Relaxed structures from a DFT study of Zn on Hf's site near the interface of amorphous HfO2 on amorphous InGaZn4O7

They can include metastable forms and reference structures, such as a clean host or a free molecule. Learned potentials proposed many of the starting structures, and made any amorphous part.

A periodic cell (Ga11Hf39In11O157Zn45, charge -1, net moment 1 μB), relaxed in r2SCAN:
263
Lattice="11 0 0 0 11 0 0 0 26.5684" pbc="T T T"
O 4.395 8.627 0.155
O 10.961 7.119 0.558
O 2.959 6.49 0.677
In 1.455 2.521 0.843
O 6.782 8.962 0.913
O 9.721 9.492 0.876
Zn 0.155 10.783 1.049
Zn 7.346 7.099 1.111
O 6.178 5.54 1.325
Zn 5.909 1.792 1.431
O 1.304 4.483 1.475
Zn 2.865 8.367 1.467
O 1.867 9.965 1.472
O 5.179 10.978 1.519
In 7.995 10.5 1.598
O 10.847 1.574 2.025
Zn 4.429 6.007 1.977
Zn 3.331 0.065 2.132
Zn 10.148 7.917 2.176
O 7.794 1.432 2.325
O 2.622 1.857 2.468
Zn 5.545 9.133 2.499
O 5.387 3.238 2.577
O 8.888 4.115 2.693
Zn 6.914 4.357 2.711
Ga 9.291 2.352 2.792
O 8.416 7.246 2.783
O 4.25 7.793 2.887
Zn 1.472 5.17 3.223
O 3.453 5.412 3.618
O 0.106 6.49 3.64
O 7.045 9.947 3.581
Zn 0.984 1.83 3.702
In 3.733 3.203 3.746
O 10.256 9.168 3.9
O 3.989 10.574 3.986
In 9.021 5.715 4.129
Zn 5.785 0.228 4.376
O 1.713 3.517 4.437
O 9.956 1.862 4.525
Zn 8.211 8.727 4.524
O 7.07 4.871 4.637
Ga 3.628 7.041 4.605
O 2.188 8.341 4.565
Ga 0.397 7.942 4.744
Zn 10.145 10.925 4.742
O 5.035 2.048 5.028
O 1.263 0.277 5.055
Ga 2.744 10.026 5.149
Zn 6.375 3.341 5.491
O 8.241 7.186 5.679
O 5.041 7.363 5.737
Zn 1.026 4.699 5.908
O 10.023 4.951 5.858
Zn 9.556 3.055 6.116
Zn 6.508 6.12 6.123
O 8.863 10.324 6.081
O 2.375 6.086 6.264
O 6.007 10.826 6.374
O 0.059 7.882 6.537
Ga 1.173 1.359 6.596
O 7.764 2.399 6.726
Zn 4.696 1.298 6.776
Zn 5.366 8.968 6.773
Ga 7.693 0.475 6.928
O 0.474 3.011 6.901
O 5.314 4.47 6.884
O 3.319 9.468 6.853
O 2.85 1.102 7.303
In 9.424 6.564 7.337
Zn 10.256 9.539 7.361
Zn 3.691 5.299 7.488
Zn 1.992 7.668 7.501
O 10.972 0.375 7.595
O 7.558 5.548 8
In 6.536 3.663 8.45
O 6.328 8.351 8.402
Ga 2.658 10.462 8.405
O 5.195 2.007 8.529
O 1.341 9.156 8.639
O 7.669 0.278 8.738
Zn 0.607 3.856 8.707
O 10.591 5.496 8.723
O 9.391 8.37 8.722
O 2.571 4.154 8.888
O 3.469 6.932 8.859
Zn 3.287 2.364 9.213
Ga 0.154 0.921 9.356
Zn 4.613 8.397 9.511
O 4.118 10.27 9.603
Zn 5.673 0.535 9.692
O 1.973 0.804 9.68
In 6.707 6.486 9.674
O 10.566 2.582 9.755
In 7.743 9.371 9.794
O 5.314 4.9 10.04
In 10.976 8.892 10.266
O 10.048 10.832 10.29
Zn 8.269 1.366 10.392
O 7.326 3.115 10.426
In 3.256 5.524 10.439
Ga 10.276 5.846 10.478
O 8.423 6.09 10.909
O 0.601 7.014 10.934
O 6.014 8.05 10.927
O 4.007 2.095 11.062
O 6.911 10.989 11.089
Zn 5.528 3.34 11.385
In 3.021 0.066 11.521
O 8.965 8.836 11.49
Zn 8.425 4.225 11.645
Zn 10.833 2.56 11.731
O 10.437 4.482 11.741
O 1.54 9.602 11.656
O 2.296 4.606 12.096
O 3.752 6.864 12.13
Zn 2.068 7.858 12.086
Zn 9.496 10.619 12.187
O 9.112 1.602 12.259
O 1.204 1.422 12.429
Zn 2.682 2.709 12.473
Zn 8.283 7.385 12.557
O 4.586 9.888 12.578
Ga 5.116 8.046 12.657
Zn 6.342 10.809 12.916
Zn 0.608 5.352 13.135
O 5.171 4.05 13.18
O 6.528 7.061 13.447
O 3.695 1.015 13.521
O 8.203 4.106 13.576
Zn 3.54 5.181 13.568
O 6.519 1.643 13.737
O 1.369 7.137 13.719
Ga 8.272 2.267 13.813
Zn 0.899 0.2 13.934
O 9.541 6.683 13.888
O 10.214 10.023 13.858
Zn 6.527 5.113 14.005
Zn 10.747 8.166 14.245
O 7.134 9.615 14.262
O 2.978 3.112 14.387
Zn 4.052 10.316 14.65
Hf 4.857 2.32 14.738
O 0.03 4.299 14.705
O 4.513 8.296 14.664
O 2.124 9.832 14.861
O 9.229 1.468 15.142
Hf 9.383 5.255 15.343
Hf 8.719 10.343 15.348
Zn 1.239 2.931 15.351
O 3.148 5.845 15.355
Hf 2.522 7.8 15.355
Hf 6.525 7.85 15.532
O 7.302 5.915 15.645
O 0.969 1.064 15.68
O 4.795 0.718 16.02
O 5.199 3.847 16.018
O 0.622 7.895 16.095
O 8.451 8.378 16.123
O 8.27 3.786 16.237
O 7.561 0.446 16.6
O 10.274 10.021 16.56
Hf 1.302 10.438 16.859
O 2.04 3.515 17.039
O 5.331 6.568 16.993
O 5.866 9.114 17.004
Hf 3.525 4.83 17.088
O 2.896 8.813 17.137
Hf 8.806 2.074 17.174
O 9.824 6.057 17.156
Hf 6.678 4.714 17.387
Hf 10.118 8.073 17.432
Hf 5.86 0.085 17.688
O 1.993 0.768 18.134
O 10.289 3.543 18.093
Hf 4.454 7.969 18.174
O 10.179 1.036 18.289
O 7.288 2.826 18.296
O 3.01 6.285 18.396
Hf 0.98 2.402 18.534
O 4.932 4.277 18.51
O 0.352 9.422 18.611
O 7.691 5.829 18.759
O 8.784 8.671 18.924
O 4.705 9.906 18.962
O 7.467 0.238 19.058
O 5.108 1.514 19.226
Hf 9.588 5.144 19.199
O 0.309 6.863 19.351
O 2.287 3.796 19.499
Hf 9.37 10.626 19.56
O 5.632 7.453 19.823
Hf 4.206 3.253 20.102
Hf 1.843 5.691 20.167
Hf 7.21 1.984 20.298
Hf 7.665 7.711 20.297
O 8.643 3.647 20.373
Hf 1.058 8.783 20.358
O 0.609 2 20.53
O 2.389 10.327 20.569
Hf 4.354 10.975 20.576
O 2.722 7.607 20.712
O 8.979 1.129 20.843
O 10.922 4.704 20.775
O 8.971 6.421 20.958
O 5.919 3.411 21.132
O 10.868 10.341 21.051
O 3.353 1.672 21.211
O 3.668 5.117 21.234
O 8.347 9.517 21.3
O 6.162 0.53 21.452
Hf 9.998 2.753 21.576
Hf 4.698 7.329 21.664
Hf 1.582 0.736 21.833
O 4.713 9.433 21.886
O 10.965 7.982 22.064
O 6.707 7.977 22.166
O 1.421 5.925 22.342
Hf 10.217 5.909 22.494
O 7.902 2.534 22.693
O 5.79 5.874 22.685
Hf 6.587 10.035 22.715
Hf 9.891 9.858 22.85
O 10.844 1.161 22.952
O 1.782 3.274 22.966
Hf 6.574 4.051 22.989
O 1.624 9.739 23.016
O 10.331 3.939 23.221
Hf 3.005 4.699 23.165
O 3.6 7.271 23.382
Hf 1.573 7.725 23.436
O 8.304 5.474 23.468
O 4.654 3.477 23.645
O 8.288 10.869 23.572
O 2.354 1.003 23.797
O 8.859 8.238 23.775
Hf 7.113 7.069 24.099
O 5.737 0.587 24.245
Hf 0.565 2.479 24.475
O 10.998 6.73 24.485
O 6.064 8.882 24.517
Hf 7.783 1.495 24.667
O 10.771 9.687 24.753
Hf 4.067 1.881 24.857
Zn 9.158 4.13 24.914
O 2.501 5.661 24.891
O 7.196 3.565 24.993
Hf 1.836 10.435 25.012
O 9.565 2.092 25.122
O 5.609 6.118 25.282
O 2.159 8.413 25.272
Hf 3.924 7.171 25.49
O 2.411 2.908 25.596
Hf 9.865 8.093 25.643
O 3.669 0.022 25.764
O 0.005 4.106 25.754
O 8.2 7.002 25.917
O 0.821 0.885 26.063
Hf 5.57 10.185 26.066
O 7.301 0.383 26.329
Zn 5.913 4.393 26.274
O 5.115 2.596 26.384
Hf 1.108 5.652 26.407

A periodic cell (Ga11Hf39In11O157Zn45, charge +1, net moment 1 μB), relaxed in r2SCAN:
263
Lattice="11 0 0 0 11 0 0 0 26.5684" pbc="T T T"
O 4.39 8.588 0.121
O 2.944 6.454 0.647
O 10.951 7.098 0.554
In 1.498 2.506 0.811
O 6.765 8.952 0.923
O 9.721 9.479 0.881
Zn 0.155 10.78 1.039
Zn 7.335 7.094 1.122
O 6.172 5.532 1.315
Zn 5.891 1.784 1.441
Zn 2.861 8.352 1.44
O 1.301 4.459 1.453
O 1.863 9.95 1.453
O 5.174 10.966 1.511
In 7.989 10.495 1.585
O 10.863 1.572 1.995
Zn 4.42 5.992 1.967
Zn 3.324 0.045 2.132
Zn 10.164 7.913 2.185
O 7.799 1.435 2.283
O 2.632 1.85 2.45
Zn 5.537 9.135 2.518
O 5.391 3.238 2.582
O 8.895 4.116 2.675
Zn 6.922 4.352 2.7
Ga 9.3 2.351 2.752
O 8.419 7.247 2.788
O 4.238 7.787 2.861
Zn 1.461 5.157 3.206
O 3.442 5.412 3.611
O 0.11 6.49 3.645
O 7.047 9.952 3.58
Zn 0.983 1.827 3.686
In 3.728 3.201 3.74
O 10.258 9.157 3.911
O 3.994 10.558 3.984
In 9.035 5.7 4.123
Zn 5.784 0.227 4.382
O 1.71 3.51 4.43
O 9.954 1.862 4.495
Zn 8.206 8.684 4.461
O 7.081 4.872 4.627
Ga 3.628 7.046 4.584
O 2.189 8.336 4.569
Zn 10.138 10.928 4.707
Ga 0.401 7.935 4.765
O 5.029 2.047 5.027
O 1.27 0.285 5.061
Ga 2.739 10.022 5.146
Zn 6.363 3.35 5.472
O 8.258 7.188 5.678
O 5.042 7.371 5.717
Zn 1.036 4.675 5.912
O 10.035 4.947 5.861
Zn 9.555 3.05 6.086
Zn 6.516 6.13 6.098
O 8.88 10.378 6.086
O 2.359 6.077 6.284
O 6.003 10.833 6.386
Ga 1.178 1.341 6.611
O 0.073 7.914 6.569
O 7.761 2.414 6.727
Zn 4.684 1.304 6.771
Zn 5.364 8.972 6.753
Ga 7.686 0.496 6.923
O 0.452 2.981 6.913
O 5.333 4.486 6.88
O 3.303 9.484 6.861
In 9.446 6.555 7.327
Zn 10.186 9.547 7.34
O 2.854 1.129 7.353
Zn 3.696 5.29 7.472
Zn 1.986 7.649 7.534
O 0.087 0.284 7.668
O 7.592 5.54 7.993
In 6.574 3.657 8.421
O 6.337 8.351 8.389
Ga 2.663 10.459 8.418
O 5.219 2.018 8.521
O 7.7 0.275 8.739
Zn 0.6 3.854 8.71
O 10.639 5.534 8.735
O 9.394 8.385 8.748
O 1.467 9.08 8.805
O 2.57 4.149 8.896
O 3.506 6.905 8.859
Zn 3.306 2.367 9.192
Ga 0.198 0.915 9.405
Zn 4.618 8.387 9.478
Zn 5.755 0.532 9.623
In 6.703 6.481 9.634
O 4.177 10.278 9.588
O 2.013 0.784 9.746
O 10.574 2.569 9.776
In 7.731 9.36 9.803
O 5.334 4.897 10.049
In 10.954 8.918 10.273
Zn 8.311 1.377 10.383
O 7.347 3.111 10.415
In 3.286 5.509 10.434
O 10.092 10.846 10.366
Ga 10.269 5.877 10.475
O 8.412 6.104 10.896
O 6.027 8.04 10.915
O 0.545 7.074 11.021
O 4.013 2.127 11.061
O 6.939 10.997 11.092
Zn 5.551 3.345 11.367
In 3.196 0.064 11.461
O 8.946 8.857 11.527
Zn 8.423 4.234 11.627
O 10.429 4.504 11.724
Zn 10.808 2.578 11.765
O 1.58 9.713 11.858
O 2.301 4.625 12.105
O 3.728 6.898 12.136
Zn 2.044 7.877 12.096
Zn 9.402 10.623 12.241
O 9.098 1.594 12.286
Zn 2.675 2.704 12.45
Zn 8.247 7.37 12.522
O 1.145 1.522 12.588
Ga 5.122 8.053 12.623
O 4.648 9.894 12.583
Zn 6.379 10.833 12.923
Zn 0.618 5.37 13.095
O 5.175 4.055 13.176
O 3.745 1.012 13.491
O 6.504 7.091 13.473
Zn 1.016 10.845 13.52
O 8.198 4.104 13.567
Zn 3.543 5.175 13.569
O 6.549 1.642 13.776
Ga 8.298 2.265 13.842
O 9.507 6.654 13.848
O 1.324 7.188 13.758
O 10.201 10.022 13.938
Zn 6.515 5.126 14.009
Zn 10.647 8.132 14.274
O 7.136 9.642 14.318
O 2.989 3.084 14.378
O 0.031 4.272 14.641
Hf 4.878 2.349 14.735
O 4.472 8.354 14.675
Zn 4.07 10.366 14.68
O 2.088 10.004 14.939
O 9.286 1.463 15.172
Zn 1.266 2.961 15.296
Hf 9.361 5.202 15.257
O 3.131 5.896 15.347
Hf 2.553 7.834 15.304
Hf 8.704 10.341 15.403
Hf 6.567 7.869 15.543
O 7.314 5.925 15.644
O 4.785 0.752 16.024
O 5.204 3.889 16.002
O 0.579 8.162 16.093
O 8.535 8.377 16.121
O 8.243 3.748 16.199
O 0.901 1.31 16.321
O 7.53 0.48 16.592
O 10.185 10.175 16.86
Hf 1.286 10.286 16.912
O 2.059 3.605 16.992
O 5.327 6.581 16.975
O 5.892 9.121 17.017
Hf 3.546 4.904 17.099
O 9.857 5.969 17.063
O 2.916 8.797 17.088
Hf 8.785 2.076 17.166
Hf 6.683 4.719 17.373
Hf 10.196 7.905 17.553
Hf 5.824 0.103 17.691
O 2.141 0.693 18.096
O 10.263 3.408 18.107
Hf 4.467 7.979 18.172
O 10.171 0.897 18.308
O 7.299 2.848 18.298
Hf 1.032 2.396 18.39
O 3.006 6.332 18.427
O 4.947 4.313 18.499
O 0.572 9.207 18.623
O 7.714 5.854 18.729
O 8.815 8.584 18.931
O 4.662 9.922 18.955
O 7.412 0.222 19.058
O 5.112 1.535 19.216
Hf 9.581 5.097 19.204
O 0.167 6.657 19.193
O 2.271 3.802 19.431
Hf 9.229 10.532 19.628
O 5.603 7.426 19.818
Hf 4.201 3.292 20.09
Hf 1.781 5.663 20.17
Hf 7.188 2.011 20.319
Hf 7.639 7.637 20.293
O 0.604 1.986 20.413
O 8.634 3.649 20.383
Hf 1.128 8.892 20.487
Hf 4.383 0.009 20.587
O 2.394 10.43 20.591
O 8.974 1.158 20.775
O 10.913 4.664 20.779
O 2.659 7.572 20.788
O 8.939 6.359 20.969
O 10.802 10.345 21.031
O 5.91 3.445 21.115
O 3.388 1.726 21.193
O 3.599 5.054 21.257
O 8.297 9.493 21.267
O 6.169 0.538 21.461
Hf 10.028 2.754 21.542
Hf 4.684 7.302 21.683
Hf 1.591 0.867 21.834
O 4.718 9.425 21.851
O 10.957 7.917 22.029
O 6.699 7.946 22.161
O 1.385 5.842 22.354
Hf 10.165 5.892 22.535
O 7.855 2.512 22.661
O 5.777 5.854 22.662
Hf 6.585 10.001 22.706
O 1.681 3.108 22.837
O 10.824 1.159 22.925
Hf 9.931 9.816 22.877
Hf 6.538 4.033 23.004
O 1.512 9.679 22.959
O 10.288 3.917 23.219
Hf 2.895 4.553 23.159
O 3.614 7.312 23.391
Hf 1.574 7.651 23.424
O 8.273 5.447 23.498
O 8.3 10.844 23.528
O 4.607 3.436 23.617
O 2.418 0.917 23.759
O 8.878 8.201 23.752
Hf 7.102 7.058 24.108
O 5.726 0.573 24.236
Hf 0.485 2.451 24.492
O 10.977 6.711 24.482
O 6.09 8.882 24.503
Hf 7.761 1.451 24.64
O 2.456 5.648 24.828
O 10.746 9.703 24.782
Hf 4.074 1.832 24.856
Zn 9.111 4.107 24.933
O 7.163 3.515 24.993
Hf 1.832 10.401 24.984
O 9.536 2.06 25.13
O 5.605 6.085 25.262
O 2.135 8.387 25.251
O 2.373 2.925 25.488
Hf 3.912 7.126 25.476
O 10.964 4.096 25.738
Hf 9.857 8.085 25.66
O 3.654 10.995 25.776
O 8.185 7.015 25.92
O 0.835 0.878 26.033
Hf 5.561 10.156 26.075
O 7.3 0.344 26.298
Zn 5.897 4.366 26.287
O 5.063 2.585 26.399
Hf 1.089 5.633 26.392

A periodic cell (Ga11Hf39In11O157Zn45), relaxed in r2SCAN:
263
Lattice="11 0 0 0 11 0 0 0 26.5684" pbc="T T T"
O 4.375 8.626 0.168
O 10.954 7.116 0.545
O 2.945 6.489 0.687
In 1.462 2.497 0.852
O 6.772 8.96 0.912
O 9.721 9.489 0.851
Zn 7.346 7.099 1.11
Zn 0.17 10.766 1.052
O 6.18 5.54 1.322
Zn 5.907 1.786 1.433
O 1.299 4.462 1.483
Zn 2.861 8.357 1.502
O 1.856 9.947 1.534
O 5.171 10.975 1.527
In 7.996 10.495 1.586
O 10.857 1.555 2.023
Zn 4.431 5.999 1.979
Zn 3.329 0.048 2.161
Zn 10.163 7.916 2.17
O 7.799 1.425 2.313
O 2.627 1.845 2.476
Zn 5.545 9.122 2.508
O 5.399 3.235 2.578
O 8.905 4.107 2.669
Zn 6.93 4.352 2.697
Ga 9.3 2.342 2.778
O 8.427 7.239 2.776
O 4.258 7.778 2.893
Zn 1.475 5.152 3.232
O 3.456 5.395 3.613
O 0.114 6.483 3.637
O 7.058 9.937 3.574
Zn 0.988 1.816 3.716
In 3.74 3.192 3.744
O 10.264 9.152 3.895
O 4 10.553 4.004
In 9.05 5.693 4.115
Zn 5.798 0.219 4.369
O 1.723 3.501 4.443
O 9.96 1.851 4.513
Zn 8.217 8.68 4.471
O 7.101 4.851 4.624
Ga 3.628 7.015 4.612
O 2.196 8.321 4.557
Ga 0.407 7.93 4.75
Zn 10.149 10.914 4.718
O 5.04 2.031 5.023
O 1.268 0.262 5.074
Ga 2.743 10.002 5.154
Zn 6.379 3.329 5.467
O 8.282 7.17 5.664
O 5.059 7.339 5.719
Zn 1.052 4.659 5.923
O 10.055 4.931 5.852
Zn 9.566 3.04 6.104
Zn 6.538 6.107 6.099
O 8.894 10.343 6.088
O 2.39 6.064 6.26
O 6.018 10.813 6.366
Ga 1.184 1.316 6.63
O 0.093 7.894 6.553
O 7.774 2.382 6.726
Zn 5.378 8.956 6.725
Zn 4.69 1.273 6.764
Ga 7.698 0.463 6.924
O 0.465 2.964 6.912
O 5.345 4.453 6.869
O 3.309 9.444 6.86
In 9.475 6.537 7.318
O 2.862 1.086 7.352
Zn 10.223 9.527 7.355
Zn 3.714 5.263 7.472
Zn 2.004 7.631 7.529
O 0.074 0.282 7.681
O 7.627 5.481 7.943
O 6.361 8.306 8.323
In 6.579 3.605 8.408
Ga 2.681 10.421 8.433
O 5.232 1.97 8.512
O 7.699 0.238 8.739
Zn 0.622 3.818 8.718
O 10.656 5.496 8.728
O 9.407 8.345 8.724
O 3.502 6.863 8.847
O 1.445 9.062 8.782
O 2.591 4.103 8.866
Zn 3.319 2.322 9.211
Ga 0.228 0.878 9.434
Zn 4.648 8.337 9.421
Zn 5.759 0.501 9.65
In 6.752 6.404 9.583
O 4.206 10.227 9.562
O 2.042 0.735 9.762
O 10.611 2.538 9.788
In 7.722 9.309 9.766
O 5.349 4.847 10.003
In 10.952 8.884 10.288
Zn 8.317 1.356 10.378
O 7.37 3.089 10.4
In 3.297 5.442 10.426
O 10.088 10.815 10.358
Ga 10.284 5.828 10.474
O 6.091 7.944 10.821
O 8.429 6.047 10.886
O 0.551 7.035 11.016
O 4.047 2.09 11.053
O 6.96 10.965 11.116
Zn 5.571 3.311 11.356
In 3.253 0.012 11.51
O 8.929 8.793 11.475
Zn 8.432 4.193 11.657
O 10.436 4.469 11.738
Zn 10.838 2.547 11.78
O 1.586 9.66 11.81
O 2.288 4.562 12.073
O 3.741 6.815 12.093
Zn 2.089 7.838 12.062
Zn 9.266 10.594 12.181
O 9.104 1.598 12.287
O 4.657 9.693 12.445
Zn 2.717 2.627 12.519
Zn 8.245 7.326 12.518
Ga 5.169 7.943 12.484
O 1.172 1.475 12.583
Zn 6.225 10.838 12.93
Zn 0.643 5.34 13.08
O 5.205 4.009 13.15
O 6.476 7.037 13.45
Zn 0.957 10.774 13.424
O 3.914 0.897 13.455
O 8.219 4.107 13.6
Zn 3.532 5.072 13.577
O 1.34 7.172 13.726
O 6.589 1.621 13.825
O 10.145 9.985 13.822
Ga 8.318 2.267 13.862
O 9.485 6.675 13.884
Zn 6.5 5.067 14.059
Zn 10.679 8.13 14.24
O 7.079 9.615 14.271
O 3.011 3.197 14.408
Hf 4.835 2.291 14.704
O 0.025 4.331 14.682
O 4.44 8.376 14.75
Zn 4.03 10.35 14.663
O 2.019 9.952 14.884
O 9.319 1.473 15.194
Hf 9.346 5.238 15.315
O 3.135 5.881 15.342
Hf 2.546 7.783 15.294
Hf 8.665 10.367 15.312
Zn 1.361 3.173 15.363
Hf 6.476 7.874 15.509
O 7.288 5.936 15.656
O 5.229 3.881 16.004
O 4.747 0.774 16.087
O 0.606 8.049 16.111
O 8.416 8.402 16.106
O 8.262 3.769 16.251
O 1.115 1.27 16.489
O 7.516 0.481 16.56
O 10.205 10.074 16.559
Hf 1.206 10.145 16.81
O 5.288 6.576 16.984
O 5.863 9.124 17.021
O 2.016 3.675 17.105
Hf 3.574 4.903 17.089
O 9.816 6.078 17.119
O 2.854 8.794 17.121
Hf 8.755 2.043 17.203
Hf 6.675 4.706 17.386
Hf 10.007 8.061 17.418
Hf 5.822 0.11 17.684
O 2.004 0.91 17.665
O 10.275 3.611 18.107
Hf 4.443 7.984 18.176
O 7.264 2.86 18.319
O 10.145 1.082 18.351
O 3.018 6.314 18.437
Hf 0.88 2.524 18.51
O 4.926 4.292 18.524
O 0.341 9.394 18.59
O 7.681 5.876 18.756
O 8.755 8.691 18.921
O 4.649 9.936 18.943
O 7.459 0.3 19.029
O 5.063 1.531 19.227
Hf 9.556 5.198 19.246
O 0.269 6.858 19.373
O 2.239 3.793 19.55
Hf 9.323 10.652 19.585
O 5.601 7.481 19.824
Hf 4.181 3.278 20.115
Hf 1.814 5.7 20.193
Hf 7.187 2.016 20.322
Hf 7.631 7.728 20.31
O 8.629 3.667 20.378
Hf 1.03 8.792 20.372
O 2.332 10.405 20.435
O 0.583 2.001 20.487
Hf 4.335 10.988 20.58
O 10.896 4.709 20.797
O 2.674 7.635 20.759
O 8.945 1.141 20.873
O 8.94 6.441 20.979
O 10.838 10.351 21.043
O 5.89 3.427 21.147
O 3.335 1.682 21.213
O 3.651 5.144 21.241
O 8.313 9.531 21.285
O 6.144 0.538 21.44
Hf 9.985 2.766 21.586
Hf 4.673 7.331 21.675
Hf 1.559 0.752 21.818
O 4.664 9.451 21.888
O 10.939 7.996 22.059
O 6.67 8.004 22.171
O 1.395 5.928 22.351
Hf 10.189 5.921 22.53
O 7.875 2.55 22.688
O 5.788 5.887 22.672
Hf 6.538 10.058 22.736
Hf 9.85 9.859 22.838
O 10.833 1.181 22.936
O 1.659 9.749 22.944
O 1.756 3.285 22.962
Hf 6.555 4.065 23.009
O 10.305 3.946 23.232
Hf 2.981 4.709 23.178
O 3.583 7.247 23.386
Hf 1.562 7.743 23.415
O 8.282 5.48 23.485
O 8.259 10.873 23.569
O 4.633 3.492 23.654
O 2.345 1.016 23.776
O 8.838 8.242 23.764
Hf 7.09 7.082 24.104
O 5.716 0.588 24.233
Hf 0.549 2.485 24.481
O 10.983 6.738 24.468
O 6.033 8.887 24.524
Hf 7.766 1.498 24.674
O 10.787 9.67 24.7
Hf 4.054 1.887 24.86
Zn 9.14 4.13 24.934
O 2.483 5.652 24.909
O 7.184 3.564 25.004
Hf 1.835 10.445 24.973
O 9.552 2.082 25.117
O 2.161 8.429 25.243
O 5.592 6.119 25.277
Hf 3.901 7.17 25.503
O 2.393 2.905 25.597
Hf 9.859 8.097 25.635
O 3.65 0.025 25.76
O 10.984 4.105 25.756
O 8.193 7.014 25.911
O 0.817 0.867 26.05
Hf 5.546 10.182 26.083
O 7.282 0.382 26.324
Zn 5.898 4.394 26.282
O 5.104 2.593 26.385
Hf 1.098 5.634 26.426
